Relaxed surfaces of Li4In6Se11 (C2)

Miller indices refer to the conventional cell with roughly a = 13.1 Å, b = 5.9 Å, c = 15.0 Å, beta = 105.3°. A slab's termination, or an adsorbate's site, needn't be the most stable one. Unless it was free, the lattice is the bulk crystal's, which may come from another functional.

A (20-1) slab (12 In, 8 Li and 22 Se atoms), relaxed in r2SCAN+rVV10:
42
Lattice="5.8661 0 0 2.9331 14.7034 0 0 0 26.832" pbc="T T F"
Se 1.505 1.991 7.063
Se 1.456 6.179 7.796
In 6.235 3.916 8.14
Se 7.421 10.267 8.069
Li 5.977 8.296 8.292
Li 6.09 12.225 8.703
Se 7.412 14.372 8.705
In 2.765 1.481 9.242
Se 4.291 3.732 9.816
In 2.86 5.984 9.964
Se 4.422 7.985 10.241
In 2.716 9.997 10.251
Se 4.357 12.081 10.611
In 8.636 14.218 10.971
Se 1.486 1.436 11.457
Li 5.87 3.426 11.878
Se 1.353 5.571 12.024
Li 5.818 7.667 12.33
Se 7.279 9.706 12.488
In 5.888 11.861 12.769
Se 7.176 14.042 13.074
Se 4.243 3.09 13.758
In 2.955 5.272 14.063
Se 4.346 7.427 14.344
Li 2.885 9.466 14.502
Se 4.286 11.562 14.808
Li 2.937 13.706 14.954
Se 1.486 0.993 15.375
In 5.703 2.914 15.861
Se 1.424 5.051 16.221
In 5.649 7.136 16.581
Se 7.355 9.148 16.591
In 5.793 11.148 16.868
Se 7.224 13.401 17.016
In 2.765 0.949 17.59
Se 4.479 2.76 18.127
Li 3.157 4.907 18.129
Li 3.044 8.836 18.54
In 3.302 13.216 18.692
Se 4.488 6.866 18.763
Se 4.39 10.953 19.036
Se 1.505 0.438 19.769

A (421) slab (30 In, 20 Li and 55 Se atoms), relaxed in r2SCAN+rVV10 with the first 21 atoms held:
105
Lattice="17.1352 0 0 8.1091 15.6718 0 0 0 22.9955" pbc="T T F"
Se 5.137 6.687 11.331
In 8.622 11.94 11.341
Se 12.015 5.318 11.431
Li 13.56 0.621 11.499
Se 16.061 0.948 11.477
In 6.296 2.089 11.461
Se 8.985 2.555 11.482
In 16.564 3.477 11.501
Se 2.037 3.787 11.538
Li 9.495 5.101 11.538
In 19.76 6.375 11.509
Se 15.098 8.124 11.453
In 15.597 10.654 11.45
Se 18.161 11.033 11.549
Se 11.092 12.646 11.477
Li 18.612 13.519 11.466
Se 21.108 13.834 11.485
In 12.517 7.865 11.603
Li 5.647 9.14 11.574
Se 13.904 15.242 11.565
Se 8.127 9.449 11.665
Se 4.782 6.619 6.51
Se 16.133 0.846 7.102
Se 2.09 3.825 7.144
Se 12.043 5.29 7.071
Se 15.201 8.088 7.059
Se 18.212 10.833 7.099
Se 9.1 2.472 7.219
Se 8.045 9.609 7.22
Se 14.185 15.266 7.246
Se 10.904 12.362 7.278
Se 21.234 13.686 7.28
Li 19.744 6.344 7.504
In 5.772 8.558 7.525
Li 15.791 10.499 7.5
Li 18.753 13.168 7.507
Li 6.592 2.008 7.628
In 12.919 7.6 7.741
In 16.925 3.128 7.85
In 11.781 14.541 7.864
In 13.801 0.331 7.95
In 9.718 4.836 7.963
Li 16.092 7.194 9.246
Se 7.663 13.007 9.205
In 3.154 2.749 9.287
Li 13.051 4.31 9.287
In 19.016 9.949 9.275
Li 11.97 11.561 9.347
In 9.963 1.326 9.364
Se 5.599 3.457 9.381
Se 15.555 4.626 9.384
Se 18.577 7.382 9.447
In 8.861 8.57 9.372
Se 11.521 8.982 9.414
Se 14.537 11.724 9.365
Se 17.662 14.489 9.355
Li 8.111 15.479 9.414
Se 12.535 1.853 9.522
Se 8.21 6.036 9.529
Se 21.677 10.082 9.456
In 22.299 12.631 9.452
In 15.049 14.289 9.477
Se 2.431 0.333 9.566
Se 2.49 0.289 13.357
In 6.08 5.49 13.429
Se 17.447 14.599 13.433
Se 12.549 1.7 13.516
Se 21.601 10.227 13.515
In 11.803 11.312 13.538
Se 14.524 11.866 13.544
In 13.089 4.245 13.573
Se 15.649 4.596 13.649
Se 8.545 6.331 13.577
Se 18.552 7.42 13.581
In 22.209 12.76 13.576
Se 7.633 13.062 13.594
In 9.983 1.44 13.705
Li 15.982 7.106 13.689
Se 11.337 8.794 13.654
Li 19.107 9.874 13.662
In 17.119 0.071 13.783
Se 5.594 3.015 13.751
Li 14.929 14.538 13.798
Li 3.06 2.664 13.943
In 18.815 13.23 15.047
In 9.728 4.709 15.102
In 19.805 5.915 15.218
In 15.706 10.297 15.202
In 11.881 14.682 15.165
In 5.966 9.089 15.256
Li 13.732 0.543 15.425
Li 12.75 7.751 15.423
Li 16.778 3.183 15.526
Li 8.624 11.802 15.604
Se 12.141 5.279 15.74
Se 5.126 6.616 15.692
Se 8.917 2.432 15.777
Se 11.095 12.291 15.798
Se 21.179 13.76 15.752
Se 16.091 0.836 15.913
Se 15.16 8.03 15.914
Se 18.105 10.946 15.852
Se 14.085 15.371 15.908
Se 2.03 3.714 16.013
Se 7.884 9.683 16.562

A (111) slab (18 In, 12 Li and 33 Se atoms), relaxed in r2SCAN+rVV10 with the first 26 atoms held:
63
Lattice="7.2133 0 0 1.1597 16.0302 0 0 0 28.7545" pbc="T T F"
Se 1.354 6.706 11.66
Li 4.87 13.609 11.922
Se 3.689 15.837 12.001
In 6.119 6.317 12.338
Se 4.76 8.678 12.501
In 1.267 15.461 12.804
Se 6.134 1.77 12.935
Li 2.331 8.306 13.339
Se 1.216 10.578 13.305
Se 2.399 3.672 13.631
In 3.615 1.447 13.704
Se 4.849 12.522 14.191
In 6.035 10.211 14.253
Li 7.319 3.353 14.619
Se 6.194 5.578 14.8
In 2.421 12.138 14.968
Se 1.206 14.42 15.179
In 3.709 5.168 15.26
Se 2.247 7.257 15.607
Li 6.024 13.997 15.866
Se 3.707 0.199 15.981
Se 6.182 9.025 16.491
Se 7.358 2.126 16.833
Li 2.485 15.929 16.753
In 3.734 8.636 17.169
Se 2.375 10.997 17.333
Se 6.173 13.265 7.087
Se 7.634 6.607 7.608
Se 2.51 15.342 7.735
Li 5.186 6.493 8.299
In 4.016 13.415 8.322
Se 3.725 8.488 8.422
Se 4.896 1.138 8.567
In 7.357 14.903 8.677
Se 7.303 10.476 9.263
In 1.36 8.289 9.41
Li 2.602 0.655 9.518
In 0.629 5.061 9.567
Se 1.428 2.781 10.118
In 4.98 9.895 10.146
In 6.106 2.346 10.407
Se 5.164 4.883 10.358
Se 3.567 12.07 10.434
Li 1.141 11.764 11.108
Se 7.225 13.981 11.116
In 4.976 1.653 17.732
Se 3.737 4.036 17.679
Li 7.085 10.841 18.105
Se 5.884 12.986 18.255
Se 7.234 5.996 18.537
In 1.259 3.671 18.663
In 3.489 12.679 19.094
Se 2.166 14.856 19.052
Li 4.879 5.599 19.265
Se 3.906 7.835 19.623
In 1.357 7.813 19.684
Se 4.807 0.68 20.045
Li 2.333 0.599 20.265
Se 7.859 10.139 20.572
In 7.095 14.059 20.604
Se 1.508 2.861 21.008
Se 2.709 11.139 21.128
Li 6.536 1.909 21.165

A (001) slab (6 In, 4 Li and 11 Se atoms), relaxed in r2SCAN+rVV10 with the first 7 atoms held:
21
Lattice="5.8661 0 0 -2.9331 6.5901 0 0 0 28.1868" pbc="T T F"
Se -1.452 3.394 11.867
Li 0.079 5.372 12.565
Se 1.393 0.572 13.281
In 2.793 2.629 13.924
Se 1.566 4.802 14.492
Se 4.499 1.788 15.657
In -0.14 3.961 16.224
Li -0.048 3.05 7.618
Se -1.74 4.713 7.595
Li -0.305 6.388 8.711
Se 1.475 1.982 9.167
In 2.987 4.049 9.745
Se 1.411 5.981 10.496
In 0.053 1.317 11.261
Se -1.574 5.991 16.881
Li 3.058 1.078 17.641
Se 1.542 3.176 18.229
In 3.045 5.323 19.008
In -0.408 2.697 19.835
Se 4.272 0.482 19.865
Se -1.526 4.539 21.081
